Relaxed structures: P4/nmm NdOBr(001) on Pm-3m SrZrO3(100)

1 cell of NdOBr(001) on 1 of SrZrO3(100), with [010] along [010]; the film is strained by +2.3% and +2.3% in the plane and −3.8% along its normal. The learned potential PET-MAD placed the film on the substrate, for up to three pairs of terminations. DFT then relaxed up to 6 Å on each side of the interface, with the rest of the substrate held and the rest of the film rigid, and the same atoms of each slab alone.

The interface (6 Br, 6 Nd, 21 O, 5 Sr and 5 Zr atoms), relaxed in r2SCAN+rVV10:
43
Lattice="4.1398 0 0 0 4.1398 0 0 0 56" pbc="T T F"
O 2.052 2.053 7.141
Sr 0.012 0.011 7.452
Zr 2.069 2.069 9.166
O 4.137 2.063 9.223
O 2.067 4.137 9.223
O 2.069 2.069 11.298
Sr 0 4.137 11.358
O 2.07 0 13.354
O 0 2.07 13.354
Zr 2.07 2.07 13.354
Sr 0 0 15.423
O 2.07 2.07 15.423
O 2.07 0 17.493
O 0 2.07 17.493
Zr 2.07 2.07 17.493
Sr 0 0 19.563
O 2.07 2.07 19.563
O 2.068 0.002 21.618
O 0 2.073 21.618
Zr 2.07 2.071 21.615
O 2.07 2.073 23.706
Sr 0.002 0 23.82
O 2.07 0.003 25.665
O 0.001 2.072 25.665
Zr 2.071 2.072 25.671
Br 2.076 2.097 28.715
Nd 0.006 0.03 30.22
O 2.076 0.03 31.356
O 0.006 2.1 31.356
Nd 2.076 2.1 32.498
Br 0.006 0.03 33.961
Br 2.076 2.1 35.964
Nd 0.006 0.03 37.436
O 2.076 0.031 38.568
O 0.006 2.099 38.569
Nd 2.076 2.1 39.701
Br 0.006 0.03 41.173
Br 2.076 2.1 43.176
Nd 0.005 0.031 44.67
O 2.081 0.032 45.871
O 0.01 2.102 45.873
Nd 2.076 2.102 47.068
Br 0.004 0.034 48.661

The strained slab of P4/nmm NdOBr(001) alone (6 Br, 6 Nd and 6 O atoms), relaxed in r2SCAN+rVV10:
18
Lattice="4.1398 0 0 0 4.1398 0 0 0 33.6" pbc="T T F"
Br 2.077 2.114 6.856
Nd 0.008 0.044 8.443
O 2.078 0.044 9.575
O 0.008 2.114 9.575
Nd 2.078 2.114 10.714
Br 0.007 0.043 12.192
Br 2.078 2.114 14.196
Nd 0.008 0.043 15.668
O 2.078 0.044 16.8
O 0.008 2.112 16.8
Nd 2.078 2.114 17.933
Br 0.007 0.043 19.405
Br 2.078 2.114 21.408
Nd 0.006 0.045 22.901
O 2.082 0.046 24.103
O 0.011 2.116 24.104
Nd 2.077 2.115 25.299
Br 0.005 0.047 26.893

The interface (6 Br, 6 Nd, 21 O, 5 Sr and 5 Zr atoms), relaxed in r2SCAN+rVV10:
43
Lattice="4.1398 0 0 0 4.1398 0 0 0 56" pbc="T T F"
O 0.002 2.064 7.384
Zr 2.068 2.065 7.37
O 2.075 4.136 7.383
Sr 4.132 4.134 9.204
O 2.075 2.068 9.324
O 0.004 2.07 11.41
Zr 2.071 2.069 11.415
O 2.084 4.139 11.412
Sr 0 0 13.461
O 2.07 2.07 13.461
O 2.07 0 15.531
O 0 2.07 15.531
Zr 2.07 2.07 15.531
Sr 0 0 17.601
O 2.07 2.07 17.601
O 2.07 0 19.671
O 0 2.07 19.671
Zr 2.07 2.07 19.671
O 2.155 2.074 21.736
Sr 4.044 4.137 21.681
O 2.05 0.003 23.797
Zr 2.029 2.071 23.843
O 4.139 2.074 23.756
Sr 3.945 0 25.553
O 2.313 2.076 25.875
Br 0.479 0.023 28.581
Nd 2.544 2.094 30.05
O 2.543 0.024 31.189
O 0.474 2.094 31.19
Nd 0.475 0.024 32.329
Br 2.547 2.095 33.8
Br 0.477 0.025 35.803
Nd 2.547 2.095 37.275
O 2.547 0.024 38.408
O 0.477 2.096 38.407
Nd 0.478 0.025 39.54
Br 2.547 2.095 41.012
Br 0.477 0.025 43.015
Nd 2.546 2.096 44.509
O 2.551 0.027 45.711
O 0.482 2.097 45.71
Nd 0.477 0.027 46.907
Br 2.545 2.099 48.5
